Relaxed structures: F-43m TiCoSb(110) on P42/mnm TiO2(110)

3 cells of TiCoSb(110) on 4 of TiO2(110), with [001] along [001]; the film is strained by +4.8% and +1.3% in the plane and −2.1% along its normal. The learned potential PET-MAD placed the film on the substrate, for up to three pairs of terminations. DFT then relaxed up to 6 Å on each side of the interface, with the rest of the substrate held and the rest of the film rigid, and the same atoms of each slab alone.

The interface (33 Co, 96 O, 33 Sb and 81 Ti atoms), relaxed in r2SCAN+rVV10:
243
Lattice="5.9148 0 0 0 12.9754 0 0 0 53.76" pbc="T T F"
O 0.01 6.484 6.523
O 2.968 6.484 6.523
O 0.01 12.972 6.523
O 2.968 12.972 6.523
Ti 1.497 0.003 7.585
Ti 4.454 0.003 7.585
Ti 1.497 6.491 7.585
Ti 4.454 6.491 7.585
O 1.484 2.026 7.651
O 4.441 2.026 7.651
O 1.485 4.46 7.657
O 4.442 4.46 7.657
O 1.484 8.514 7.651
O 4.441 8.514 7.651
O 1.485 10.948 7.657
O 4.442 10.948 7.657
Ti 0.004 3.245 7.979
Ti 2.961 3.245 7.979
Ti 0.004 9.732 7.979
Ti 2.961 9.732 7.979
O 0 0.003 9.062
O 2.958 0.003 9.062
O 0 6.491 9.062
O 2.958 6.491 9.062
O 0 3.242 9.776
O 2.957 3.242 9.776
O 0 9.73 9.776
O 2.957 9.73 9.776
Ti 0.012 -0.001 10.914
Ti 2.969 -0.001 10.914
Ti 0.012 6.487 10.914
Ti 2.969 6.487 10.914
O 1.478 1.298 11.023
O 4.436 1.298 11.023
O 1.478 5.187 11.022
O 4.435 5.187 11.022
O 1.478 7.786 11.023
O 4.436 7.786 11.023
O 1.478 11.675 11.022
O 4.435 11.675 11.022
Ti 1.478 3.243 11.134
Ti 4.436 3.243 11.134
Ti 1.478 9.731 11.134
Ti 4.436 9.731 11.134
O 0 3.244 12.31
O 2.957 3.244 12.31
O 0 9.732 12.31
O 2.957 9.732 12.31
O 0 0 13.014
O 2.957 0 13.014
O 0 6.488 13.014
O 2.957 6.488 13.014
Ti 1.479 0 14.284
Ti 4.436 0 14.284
O 1.479 1.974 14.284
O 4.436 1.974 14.284
Ti 0 3.244 14.284
Ti 2.957 3.244 14.284
O 1.479 4.514 14.284
O 4.436 4.514 14.284
Ti 1.479 6.488 14.284
Ti 4.436 6.488 14.284
O 1.479 8.462 14.284
O 4.436 8.462 14.284
Ti 0 9.732 14.284
Ti 2.957 9.732 14.284
O 1.479 11.001 14.284
O 4.436 11.001 14.284
O 0 0 15.554
O 2.957 0 15.554
O 0 6.488 15.554
O 2.957 6.488 15.554
O 0 3.244 16.258
O 2.957 3.244 16.258
O 0 9.732 16.258
O 2.957 9.732 16.258
Ti 0 0 17.528
Ti 2.957 0 17.528
O 1.479 1.27 17.528
O 4.436 1.27 17.528
Ti 1.479 3.244 17.528
Ti 4.436 3.244 17.528
O 1.479 5.218 17.528
O 4.436 5.218 17.528
Ti 0 6.488 17.528
Ti 2.957 6.488 17.528
O 1.479 7.758 17.528
O 4.436 7.758 17.528
Ti 1.479 9.732 17.528
Ti 4.436 9.732 17.528
O 1.479 11.705 17.528
O 4.436 11.705 17.528
O 0 3.244 18.798
O 2.957 3.244 18.798
O 0 9.732 18.798
O 2.957 9.732 18.798
O 0 0 19.502
O 2.957 0 19.502
O 0 6.488 19.502
O 2.957 6.488 19.502
Ti 0.017 3.226 20.738
Ti 1.469 6.485 20.71
Ti 4.444 6.488 20.699
Ti 0.017 9.75 20.738
Ti 4.44 12.974 20.69
O 1.47 1.974 20.782
O 4.452 1.982 20.803
Ti 2.955 3.243 20.773
O 1.486 4.531 20.777
O 4.434 4.524 20.817
O 1.486 8.445 20.777
O 4.434 8.452 20.817
Ti 2.953 9.729 20.773
O 1.47 11.002 20.781
O 4.453 10.994 20.803
Ti 1.602 0 20.86
O 2.982 0.001 22.02
O 2.972 6.488 22.048
O 5.894 0.001 22.118
O 5.905 6.488 22.055
O 0.065 3.247 22.791
O 2.903 3.2 22.775
O 0.065 9.73 22.791
O 2.903 9.777 22.775
Ti 4.424 3.308 23.821
Ti 2.93 6.489 23.838
Ti 4.424 9.67 23.821
Ti 0.024 0.001 23.894
Ti 0.015 6.489 23.894
O 1.481 5.216 24.055
O 1.481 7.762 24.055
O 1.419 1.257 24.231
Ti 1.412 3.247 24.245
O 4.432 5.267 24.183
O 4.432 7.711 24.184
Ti 1.412 9.731 24.246
O 1.418 11.721 24.232
O 4.459 1.283 24.449
O 4.459 11.695 24.449
Ti 2.935 0.001 24.66
O 3.116 3.362 25.314
O 3.115 9.616 25.314
O 5.769 3.215 25.357
O 5.768 9.761 25.359
Ti 4.325 2.23 26.447
Ti 4.327 10.746 26.448
Co 2.834 0.005 26.914
Sb 1.267 6.492 26.892
Co 2.764 4.317 27.006
Ti 4.233 6.492 26.981
Co 2.765 8.666 27.006
Sb 1.536 2.041 27.347
Sb 1.537 10.943 27.347
Sb 4.274 0.003 28.923
Sb 4.303 4.277 28.93
Co 5.653 6.492 28.943
Sb 4.303 8.705 28.931
Co 5.708 2.151 29.015
Ti 1.323 4.405 28.953
Ti 1.323 8.579 28.953
Co 5.709 10.831 29.014
Ti 1.207 0.004 29.18
Co 2.733 0.004 31.018
Sb 1.333 2.208 31.027
Ti 4.263 2.159 30.987
Co 2.755 4.348 30.98
Sb 1.304 6.492 30.997
Ti 4.235 6.491 30.964
Co 2.755 8.636 30.98
Sb 1.332 10.776 31.027
Ti 4.263 10.824 30.987
Ti 1.304 0.005 33.012
Sb 4.282 0.003 33.01
Co 5.7 2.167 33.012
Ti 1.304 4.33 33.012
Sb 4.282 4.328 33.01
Co 5.7 6.492 33.012
Ti 1.304 8.655 33.012
Sb 4.282 8.653 33.01
Co 5.7 10.817 33.012
Co 2.743 0.004 35.032
Sb 1.324 2.166 35.03
Ti 4.261 2.167 35.032
Co 2.743 4.329 35.032
Sb 1.324 6.491 35.03
Ti 4.261 6.493 35.032
Co 2.743 8.655 35.032
Sb 1.324 10.816 35.03
Ti 4.261 10.818 35.032
Ti 1.304 0.005 37.052
Sb 4.282 0.003 37.05
Co 5.7 2.167 37.053
Ti 1.304 4.33 37.052
Sb 4.282 4.328 37.05
Co 5.7 6.492 37.053
Ti 1.304 8.655 37.052
Sb 4.282 8.653 37.05
Co 5.7 10.817 37.053
Co 2.743 0.004 39.073
Sb 1.324 2.166 39.07
Ti 4.261 2.167 39.072
Co 2.743 4.329 39.073
Sb 1.324 6.491 39.07
Ti 4.261 6.493 39.072
Co 2.743 8.655 39.073
Sb 1.324 10.816 39.07
Ti 4.261 10.818 39.072
Ti 1.304 0.005 41.093
Sb 4.282 0.003 41.09
Co 5.7 2.167 41.093
Ti 1.304 4.33 41.093
Sb 4.282 4.328 41.09
Co 5.7 6.492 41.093
Ti 1.304 8.655 41.093
Sb 4.282 8.653 41.09
Co 5.7 10.817 41.093
Co 2.737 0.004 43.078
Sb 1.317 2.167 43.117
Ti 4.254 2.168 43.082
Co 2.737 4.329 43.078
Sb 1.317 6.492 43.117
Ti 4.254 6.493 43.082
Co 2.737 8.654 43.078
Sb 1.317 10.817 43.117
Ti 4.254 10.818 43.082
Sb 4.285 0.005 45.073
Co 5.643 2.168 45.117
Sb 4.285 4.33 45.073
Co 5.643 6.493 45.117
Sb 4.285 8.655 45.073
Co 5.643 10.818 45.117
Ti 1.319 0.006 45.178
Ti 1.319 4.331 45.178
Ti 1.319 8.656 45.178
Co 2.669 0.005 46.94
Co 2.669 4.33 46.94
Co 2.669 8.655 46.94
Ti 4.187 2.17 46.959
Ti 4.187 6.495 46.959
Ti 4.187 10.82 46.959
Sb 1.238 2.167 47.279
Sb 1.238 6.492 47.279
Sb 1.238 10.817 47.279

The strained slab of F-43m TiCoSb(110) alone (33 Co, 33 Sb and 33 Ti atoms), relaxed in r2SCAN+rVV10:
99
Lattice="5.9148 0 0 0 12.9754 0 0 0 33.6" pbc="T T F"
Sb 1.144 2.167 6.53
Sb 1.144 6.492 6.529
Sb 1.144 10.818 6.53
Co 2.658 0.005 6.912
Ti 4.11 2.167 6.902
Co 2.658 4.33 6.912
Ti 4.11 6.492 6.902
Co 2.658 8.655 6.912
Ti 4.11 10.818 6.902
Ti 1.318 0.005 8.66
Co 5.605 2.167 8.71
Ti 1.318 4.33 8.659
Co 5.605 6.492 8.71
Ti 1.318 8.655 8.659
Co 5.605 10.817 8.71
Sb 4.285 0.004 8.782
Sb 4.285 4.33 8.782
Sb 4.285 8.655 8.782
Sb 1.282 2.167 10.727
Sb 1.282 6.492 10.727
Sb 1.282 10.818 10.727
Co 2.722 0.005 10.765
Ti 4.206 2.167 10.763
Co 2.722 4.33 10.765
Ti 4.206 6.492 10.763
Co 2.722 8.655 10.765
Ti 4.206 10.817 10.763
Ti 1.278 0.005 12.763
Sb 4.256 0.004 12.761
Co 5.675 2.167 12.763
Ti 1.278 4.33 12.763
Sb 4.256 4.329 12.761
Co 5.675 6.492 12.763
Ti 1.278 8.655 12.763
Sb 4.256 8.654 12.761
Co 5.675 10.817 12.763
Co 2.717 0.005 14.783
Sb 1.299 2.166 14.781
Ti 4.236 2.168 14.783
Co 2.717 4.33 14.783
Sb 1.299 6.491 14.781
Ti 4.236 6.493 14.783
Co 2.717 8.655 14.783
Sb 1.299 10.816 14.781
Ti 4.236 10.818 14.783
Ti 1.278 0.005 16.803
Sb 4.256 0.004 16.801
Co 5.675 2.167 16.803
Ti 1.278 4.33 16.803
Sb 4.256 4.329 16.801
Co 5.675 6.492 16.803
Ti 1.278 8.655 16.803
Sb 4.256 8.654 16.801
Co 5.675 10.817 16.803
Co 2.717 0.005 18.823
Sb 1.299 2.166 18.821
Ti 4.236 2.168 18.823
Co 2.717 4.33 18.823
Sb 1.299 6.491 18.821
Ti 4.236 6.493 18.823
Co 2.717 8.655 18.823
Sb 1.299 10.816 18.821
Ti 4.236 10.818 18.823
Ti 1.278 0.005 20.843
Sb 4.256 0.004 20.841
Co 5.675 2.167 20.843
Ti 1.278 4.33 20.843
Sb 4.256 4.329 20.841
Co 5.675 6.492 20.843
Ti 1.278 8.655 20.843
Sb 4.256 8.654 20.841
Co 5.675 10.817 20.843
Co 2.712 0.004 22.828
Ti 4.229 2.168 22.833
Co 2.712 4.329 22.828
Ti 4.229 6.493 22.833
Co 2.712 8.654 22.828
Ti 4.229 10.819 22.833
Sb 1.292 2.167 22.868
Sb 1.292 6.492 22.868
Sb 1.292 10.817 22.868
Sb 4.26 0.005 24.823
Sb 4.26 4.33 24.823
Sb 4.26 8.655 24.823
Ti 1.294 0.007 24.928
Co 5.617 2.168 24.868
Ti 1.294 4.332 24.928
Co 5.617 6.494 24.868
Ti 1.294 8.657 24.928
Co 5.617 10.819 24.868
Co 2.643 0.005 26.691
Ti 4.161 2.17 26.709
Co 2.643 4.33 26.691
Ti 4.161 6.495 26.709
Co 2.643 8.656 26.691
Ti 4.161 10.82 26.709
Sb 1.213 2.167 27.03
Sb 1.213 6.492 27.03
Sb 1.213 10.818 27.03
